Relaxed structures from a DFT study of the midpoint of the slip by 1/6[11-2] on (111) in a random fcc Cu0.75Pd0.25 alloy

They can include metastable forms and reference structures, such as a clean host or a free molecule. Learned potentials proposed many of the starting structures, and made any amorphous part.

The alloy (54 Cu and 18 Pd atoms), relaxed in r2SCAN with the slip held at 50% of its length:
72
Lattice="7.7947 -4.5003 0 0 9.0005 0 0.6496 0.375 12.7827" pbc="T T T"
Pd 2.577 2.934 1.048
Cu 3.906 5.236 1.031
Cu 6.479 5.24 1.034
Pd 1.198 5.262 1.039
Cu 5.217 -1.49 1.075
Cu 7.725 -1.528 1.075
Pd 2.593 -1.392 1.081
Cu 1.217 0.762 1.104
Cu 3.926 0.791 1.139
Cu 6.455 0.786 1.128
Cu 5.223 3.017 1.058
Cu 7.758 3.065 1.13
Cu 6.561 -0.71 3.136
Cu 7.835 -2.99 3.184
Cu 3.889 -0.702 3.188
Cu 2.576 1.444 3.204
Cu 5.223 1.495 3.173
Cu 7.731 1.525 3.214
Cu 1.278 3.718 3.206
Pd 3.945 3.73 3.186
Cu 6.54 3.767 3.199
Pd 2.562 6.022 3.245
Pd 5.271 6.067 3.185
Cu 1.253 8.301 3.233
Pd 5.231 -0.081 5.249
Cu 7.833 -0.034 5.249
Cu 6.528 -2.294 5.295
Cu 2.568 -0.012 5.312
Cu 1.298 2.21 5.259
Pd 3.874 2.266 5.348
Cu 6.469 2.327 5.282
Cu 7.772 4.548 5.322
Cu 2.567 4.485 5.369
Cu 5.212 4.537 5.352
Cu 3.885 6.717 5.377
Pd 1.224 6.774 5.403
Cu 5.16 -1.581 7.423
Pd 7.824 -1.575 7.355
Cu 1.288 0.701 7.444
Pd 6.576 0.846 7.406
Cu 5.21 3.058 7.45
Cu 3.904 5.215 7.409
Cu 6.487 5.216 7.418
Pd 3.857 0.72 7.52
Cu 2.622 3.005 7.465
Cu 7.806 3.078 7.498
Cu 1.359 5.232 7.46
Cu 2.595 7.493 7.454
Cu 3.958 3.719 9.534
Cu 6.5 3.736 9.505
Cu 5.237 5.89 9.465
Cu 7.786 -3.086 9.571
Pd 6.422 -0.826 9.564
Cu 3.849 -0.695 9.599
Cu 2.591 1.475 9.625
Cu 7.821 1.511 9.554
Cu 5.218 1.552 9.572
Pd 1.346 3.689 9.616
Pd 2.658 6.044 9.57
Cu 1.279 8.277 9.584
Cu 4.532 2.653 11.702
Pd 7.217 2.702 11.723
Cu 3.212 4.786 11.71
Cu 0.629 4.851 11.742
Cu 5.864 4.861 11.695
Pd 4.557 7.034 11.664
Cu 1.965 7.193 11.741
Cu 7.196 -1.914 11.764
Cu 0.695 0.426 11.757
Cu 3.224 0.439 11.756
Pd 5.823 0.413 11.812
Cu 1.917 2.577 11.79

The alloy (54 Cu and 18 Pd atoms), relaxed in r2SCAN with the slip held at 50% of its length:
72
Lattice="7.7941 -4.4999 0 0 8.9999 0 -0.6495 0.375 12.7818" pbc="T T T"
Pd 7.111 3.421 1.149
Pd 4.501 -1.11 1.201
Cu 0.64 1.139 1.208
Cu 3.168 1.142 1.153
Cu 5.897 1.1 1.164
Cu 1.915 3.331 1.191
Cu 4.495 3.326 1.193
Pd 3.218 5.573 1.182
Cu 5.857 -3.333 1.295
Cu 7.189 -1.195 1.288
Cu 1.904 -1.093 1.252
Cu 0.678 5.613 1.275
Pd 4.481 1.877 3.246
Cu 3.184 -0.39 3.339
Cu 1.908 1.857 3.3
Pd 7.253 1.881 3.331
Cu 0.734 4.078 3.325
Cu 3.241 4.128 3.335
Cu 5.829 4.168 3.326
Cu 7.173 -2.695 3.352
Pd 5.893 -0.479 3.364
Cu 0.664 -0.342 3.354
Cu 4.536 6.333 3.382
Cu 2.01 6.387 3.353
Cu 7.166 -4.108 5.446
Cu 1.906 0.39 5.435
Cu 0.643 2.545 5.381
Cu 3.213 2.634 5.392
Cu 2.018 4.896 5.383
Cu 4.553 4.893 5.422
Cu 3.244 7.114 5.412
Cu 5.847 -1.957 5.506
Pd 4.472 0.331 5.528
Pd 5.892 2.676 5.46
Cu 0.735 7.155 5.474
Pd 7.269 0.3 5.563
Cu 1.968 -1.066 7.52
Cu 0.618 1.117 7.528
Pd 1.885 3.34 7.478
Cu 7.205 3.413 7.545
Cu 5.884 -3.377 7.589
Cu 7.083 -1.197 7.612
Cu 4.581 -1.122 7.617
Cu 3.202 1.104 7.612
Cu 5.836 1.07 7.613
Pd 4.583 3.356 7.626
Cu 0.671 5.704 7.599
Pd 3.257 5.711 7.572
Cu 3.265 -0.396 9.622
Cu 4.572 -2.581 9.711
Cu 7.108 -2.616 9.712
Cu 5.826 -0.408 9.686
Pd 0.698 -0.315 9.681
Cu 1.998 1.878 9.714
Cu 4.493 1.898 9.677
Pd 7.08 1.911 9.676
Pd 0.656 4.085 9.704
Cu 3.257 4.148 9.716
Cu 5.842 4.199 9.708
Cu 1.964 6.395 9.721
Pd 4.475 0.421 11.718
Cu 3.189 7.15 11.728
Cu 7.176 -4.081 11.778
Cu 0.674 2.566 11.836
Cu 3.191 2.656 11.801
Cu 5.813 2.653 11.77
Cu 1.947 4.86 11.782
Cu 5.862 -1.869 11.86
Cu 1.912 0.371 11.854
Pd 7.171 0.364 11.939
Pd 4.55 4.915 11.85
Cu 0.657 7.153 11.885

The alloy (54 Cu and 18 Pd atoms), relaxed in r2SCAN with the slip held at 50% of its length:
72
Lattice="7.7941 -4.4999 0 0 8.9999 0 0 -0.75 12.78" pbc="T T T"
Pd 5.166 -1.46 1.127
Cu 1.275 0.784 1.139
Cu 3.781 0.78 1.058
Cu 6.481 0.758 1.069
Cu 2.564 2.947 1.111
Cu 0.048 2.979 1.142
Cu 1.354 5.226 1.095
Cu 6.51 -3.717 1.203
Cu 2.575 -1.474 1.165
Cu 5.161 2.904 1.156
Pd 7.79 3.007 1.178
Pd 3.866 5.18 1.236
Pd 5.122 0.78 3.194
Pd 0.084 5.283 3.226
Cu 3.852 -1.557 3.346
Pd 6.562 -1.646 3.337
Cu 0.044 0.652 3.316
Cu 2.569 0.727 3.279
Cu 1.376 2.948 3.295
Cu 3.877 3.057 3.285
Cu 6.46 3.062 3.347
Cu 5.206 5.208 3.405
Cu 2.613 5.263 3.403
Cu 1.348 7.528 3.391
Cu 2.566 -0.731 5.44
Cu 1.291 1.42 5.355
Cu 3.868 1.512 5.356
Pd 6.546 1.545 5.429
Cu 2.665 3.759 5.376
Cu 5.195 3.763 5.427
Cu 3.888 5.987 5.426
Cu 0.019 8.271 5.441
Cu 6.499 -3.082 5.503
Pd 5.133 -0.79 5.495
Pd 0.125 3.686 5.518
Cu 1.369 6.029 5.465
Cu 1.264 -0.003 7.519
Pd 2.545 2.203 7.451
Cu 0.057 6.794 7.523
Cu 2.609 6.809 7.52
Cu 7.739 -2.31 7.584
Cu 5.223 -2.244 7.599
Cu 6.488 -0.056 7.582
Cu 3.862 -0.028 7.596
Pd 5.239 2.226 7.605
Cu 6.53 4.506 7.581
Cu 1.317 4.575 7.575
Pd 3.9 4.581 7.572
Cu 3.908 -1.529 9.625
Pd 7.725 0.792 9.643
Cu 7.757 -3.741 9.699
Cu 6.47 -1.531 9.654
Cu 2.651 0.75 9.697
Cu 5.144 0.774 9.67
Pd 1.325 2.962 9.675
Cu 3.908 3.014 9.699
Cu 6.498 3.07 9.685
Cu 2.62 5.274 9.722
Cu 5.214 5.293 9.703
Pd 1.334 7.568 9.676
Pd 5.108 -0.701 11.71
Cu 6.516 -3 11.795
Cu 2.539 -0.737 11.834
Cu 1.305 1.453 11.81
Cu 3.836 1.54 11.787
Cu 6.48 1.533 11.795
Cu 2.614 3.758 11.8
Pd 5.223 3.759 11.8
Cu 1.326 6.024 11.819
Cu 3.841 6.01 11.783
Cu 0.009 8.283 11.827
Pd 0.026 3.741 11.852

The alloy (54 Cu and 18 Pd atoms), relaxed in r2SCAN with the slip held at 50% of its length:
72
Lattice="7.7941 -4.4999 0 0 8.9999 0 0.6495 0.375 12.7854" pbc="T T T"
Pd 7.777 3.049 1.029
Pd 5.181 -1.491 1.136
Cu 1.292 0.768 1.134
Cu 3.814 0.757 1.113
Cu 6.464 0.764 1.125
Cu 2.576 2.942 1.11
Cu 5.154 2.958 1.085
Cu 1.328 5.222 1.108
Cu 6.518 5.289 1.142
Cu 2.573 7.515 1.144
Cu 7.841 -1.551 1.155
Pd 3.849 5.194 1.172
Cu 2.551 1.467 3.211
Pd 5.129 1.518 3.215
Pd 7.902 1.498 3.171
Cu 1.39 3.709 3.178
Cu 6.471 3.806 3.181
Cu 7.828 -3.054 3.277
Pd 6.563 -0.853 3.317
Cu 3.844 -0.767 3.274
Cu 3.876 3.737 3.274
Cu 2.648 6.017 3.288
Cu 5.183 5.951 3.286
Cu 1.313 8.276 3.264
Cu 1.94 2.549 5.34
Cu 4.541 -1.889 5.375
Cu 0.693 0.397 5.429
Cu 3.205 0.387 5.399
Cu 4.517 2.642 5.415
Pd 7.186 2.69 5.382
Cu 3.326 4.898 5.371
Cu 5.868 4.893 5.389
Cu 2.021 7.15 5.405
Cu 7.144 -1.97 5.525
Pd 0.753 4.784 5.459
Pd 5.765 0.338 5.55
Cu 3.264 -1.073 7.485
Cu 1.918 1.126 7.5
Pd 3.18 3.343 7.46
Cu 1.958 5.695 7.53
Pd 4.561 5.707 7.543
Cu 0.713 7.909 7.494
Cu 7.188 -3.38 7.567
Cu 5.871 -1.12 7.615
Cu 4.488 1.102 7.618
Cu 7.149 1.075 7.569
Cu 0.59 3.326 7.578
Pd 5.893 3.344 7.595
Cu 4.558 -0.402 9.631
Pd 1.995 -0.31 9.646
Pd 0.587 6.415 9.625
Cu 5.869 -2.582 9.677
Cu 7.114 -0.395 9.658
Cu 0.615 1.891 9.673
Cu 3.288 1.882 9.704
Cu 5.789 1.889 9.668
Pd 1.961 4.096 9.681
Cu 4.55 4.132 9.678
Cu 7.157 4.19 9.655
Cu 3.278 6.392 9.688
Pd 5.756 0.421 11.737
Cu 4.499 -1.865 11.764
Cu 7.167 -1.869 11.778
Cu 0.668 0.436 11.759
Cu 3.194 0.387 11.839
Cu 1.953 2.585 11.817
Cu 7.112 2.644 11.755
Cu 4.479 2.654 11.79
Cu 3.256 4.876 11.788
Pd 5.876 4.886 11.754
Cu 1.997 7.135 11.779
Pd 0.66 4.871 11.875

The alloy (54 Cu and 18 Pd atoms), relaxed in r2SCAN with the slip held at 50% of its length:
72
Lattice="7.7941 -4.4999 0 0 8.9999 0 -0.6495 0.375 12.7706" pbc="T T T"
Cu 6.507 -3.732 1.128
Cu 2.58 -1.478 1.13
Pd 5.188 -1.495 1.096
Cu 1.301 0.761 1.111
Cu 3.824 0.767 1.092
Cu 6.478 0.767 1.129
Cu 0.055 2.933 1.142
Cu 2.571 2.951 1.098
Cu 5.152 2.97 1.076
Pd -0.014 7.538 1.072
Cu 1.303 5.226 1.157
Pd 3.835 5.208 1.153
Cu 3.852 -0.77 3.229
Cu 1.326 -0.73 3.247
Cu 0.022 1.419 3.212
Cu 2.557 1.471 3.186
Pd 5.124 1.523 3.191
Cu 1.378 3.704 3.205
Cu 3.89 3.744 3.24
Cu 6.477 3.789 3.232
Pd 6.552 -0.844 3.263
Pd 0.087 6.017 3.271
Cu 2.641 6.022 3.272
Cu 5.205 5.96 3.263
Cu 1.305 2.147 5.229
Cu 3.923 -2.255 5.294
Cu 0.032 0 5.325
Cu 2.554 -0.01 5.315
Cu 3.793 2.261 5.311
Cu 2.689 4.507 5.252
Cu 5.2 4.564 5.305
Cu 6.537 -2.326 5.388
Pd 5.118 -0.032 5.45
Cu 1.388 6.765 5.402
Pd 6.484 2.328 5.459
Pd 0.14 4.421 5.468
Pd 1.926 3.302 7.409
Cu 5.863 -3.354 7.537
Cu 1.943 -1.053 7.51
Cu 0.616 1.137 7.467
Cu 3.273 1.062 7.489
Pd 4.645 3.33 7.487
Pd 3.218 5.699 7.492
Cu 7.056 -1.166 7.579
Cu 4.542 -1.139 7.613
Cu 5.858 1.046 7.614
Cu 7.222 3.465 7.556
Cu 0.613 5.724 7.57
Cu 4.549 -2.59 9.645
Cu 3.259 -0.382 9.605
Cu 2.01 1.872 9.638
Cu 4.491 1.903 9.62
Pd 0.677 4.084 9.647
Cu 3.265 4.124 9.613
Cu 5.842 4.191 9.627
Cu 7.103 -2.618 9.65
Cu 5.816 -0.408 9.658
Pd 0.695 -0.296 9.669
Pd 7.078 1.923 9.66
Cu 1.975 6.394 9.676
Cu 5.87 -1.879 11.747
Pd 4.469 0.438 11.705
Cu 3.174 2.661 11.746
Pd 4.56 4.887 11.72
Cu 3.199 7.145 11.727
Cu 7.151 -4.078 11.761
Cu 1.908 0.394 11.818
Cu 0.657 2.572 11.778
Cu 5.809 2.653 11.761
Cu 1.952 4.876 11.762
Cu 0.697 7.134 11.791
Pd 7.171 0.359 11.867

The alloy (54 Cu and 18 Pd atoms), relaxed in r2SCAN with the slip held at 50% of its length:
72
Lattice="7.7941 -4.4999 0 0 8.9999 0 0 -0.75 12.7844" pbc="T T T"
Cu 5.152 2.974 1.047
Pd 7.774 3.041 1.034
Cu 6.517 -3.717 1.117
Cu 2.57 -1.488 1.102
Pd 5.183 -1.486 1.055
Cu 1.302 0.757 1.108
Cu 3.812 0.758 1.054
Cu 6.465 0.769 1.081
Cu 0.061 2.934 1.124
Cu 2.58 2.947 1.105
Cu 1.312 5.216 1.117
Pd 3.845 5.209 1.151
Pd 5.119 1.52 3.134
Pd 6.553 -0.853 3.223
Cu 3.838 -0.774 3.196
Cu 1.316 -0.724 3.231
Cu 0.03 1.429 3.223
Cu 2.555 1.477 3.2
Cu 1.385 3.7 3.206
Cu 3.892 3.753 3.249
Cu 6.479 3.802 3.197
Pd 0.103 5.999 3.201
Cu 5.201 -3.04 3.263
Cu 2.641 6.016 3.257
Cu 3.897 -2.263 5.283
Cu 0.028 0.017 5.342
Cu 2.552 0.015 5.306
Cu 1.291 2.161 5.28
Cu 3.859 2.261 5.287
Pd 6.536 2.311 5.336
Cu 2.671 4.524 5.281
Cu 5.203 4.517 5.324
Cu 6.501 -2.331 5.377
Pd 5.12 -0.043 5.378
Pd 0.131 4.422 5.439
Cu 1.376 6.779 5.35
Cu 2.622 -1.416 7.36
Cu 6.488 0.694 7.445
Pd 2.535 2.984 7.365
Cu 0.038 7.508 7.441
Cu 6.529 -3.762 7.469
Cu 7.741 -1.584 7.486
Cu 5.238 -1.476 7.472
Cu 1.279 0.71 7.487
Cu 3.845 0.726 7.466
Pd 5.223 2.954 7.538
Cu 1.331 5.351 7.487
Pd 3.905 5.363 7.471
Cu 3.914 -1.514 9.54
Cu 7.759 -3.747 9.647
Cu 6.457 -1.529 9.611
Pd 7.73 0.768 9.609
Cu 5.148 0.856 9.562
Cu 5.215 5.292 9.649
Pd 1.361 7.55 9.606
Cu 2.655 0.751 9.66
Pd 1.299 2.922 9.678
Cu 3.872 3.039 9.672
Cu 6.53 3.077 9.661
Cu 2.615 5.233 9.695
Pd 5.105 -0.679 11.645
Cu 6.527 -2.999 11.733
Cu 0.028 -0.704 11.743
Cu 6.465 1.526 11.73
Pd 5.221 3.769 11.733
Cu 3.847 6.021 11.713
Cu 2.549 -0.745 11.795
Cu 1.312 1.445 11.809
Cu 3.829 1.538 11.753
Cu 2.595 3.746 11.786
Cu 1.336 6.006 11.765
Pd 0.01 3.738 11.861

The alloy (54 Cu and 18 Pd atoms), relaxed in r2SCAN with the slip held at 50% of its length:
72
Lattice="7.7941 -4.4999 0 0 8.9999 0 0.6495 0.375 12.7814" pbc="T T T"
Cu 3.805 0.751 1.033
Cu 5.151 2.974 1.015
Pd 7.779 3.046 1.034
Cu 7.848 -1.554 1.11
Pd 5.177 -1.493 1.053
Cu 1.305 0.761 1.098
Cu 6.463 0.77 1.071
Cu 2.582 2.946 1.091
Cu 1.328 5.216 1.12
Pd 3.849 5.201 1.114
Cu 6.507 5.283 1.091
Cu 2.574 7.514 1.097
Pd 5.119 1.524 3.117
Cu 7.819 -3.069 3.196
Cu 3.84 -0.769 3.194
Pd 6.547 -0.849 3.217
Cu 2.554 1.472 3.186
Pd 7.906 1.497 3.192
Cu 1.38 3.695 3.192
Cu 3.887 3.752 3.221
Cu 6.477 3.801 3.174
Cu 2.65 6.014 3.241
Cu 5.196 5.962 3.238
Cu 1.323 8.274 3.225
Cu 2.556 0.005 5.315
Cu 1.287 2.165 5.257
Cu 3.852 2.255 5.268
Pd 6.552 2.307 5.317
Cu 2.662 4.515 5.258
Cu 5.204 4.522 5.276
Cu 7.819 4.52 5.304
Cu 3.895 6.744 5.278
Cu 6.497 -2.326 5.36
Pd 7.919 -0.076 5.431
Pd 5.121 -0.037 5.383
Cu 1.389 6.776 5.355
Cu 1.272 0.737 7.41
Pd 2.532 2.964 7.359
Cu 7.87 3.039 7.415
Cu 6.534 5.25 7.427
Pd 3.898 5.334 7.424
Cu 2.626 7.562 7.424
Cu 7.739 -1.571 7.481
Cu 5.214 -1.488 7.47
Cu 3.849 0.724 7.483
Cu 6.483 0.697 7.462
Pd 5.223 2.978 7.459
Cu 1.325 5.327 7.481
Cu 6.465 -0.804 9.52
Cu 5.119 1.532 9.517
Pd 7.704 1.512 9.529
Cu 6.498 3.786 9.502
Cu 5.201 6.046 9.519
Cu 7.735 -3.018 9.565
Cu 3.949 -0.724 9.571
Cu 2.649 1.525 9.597
Pd 1.308 3.699 9.602
Cu 3.932 3.795 9.597
Cu 2.642 6.034 9.622
Pd 1.354 8.313 9.595
Pd 5.757 0.409 11.644
Cu 4.475 -1.887 11.692
Cu 7.189 -1.851 11.71
Cu 3.164 0.355 11.741
Cu 4.472 2.631 11.727
Cu 7.132 2.671 11.724
Cu 3.241 4.85 11.736
Pd 5.87 4.895 11.665
Cu 0.666 0.463 11.761
Cu 1.973 2.592 11.81
Cu 1.99 7.129 11.779
Pd 0.688 4.906 11.858
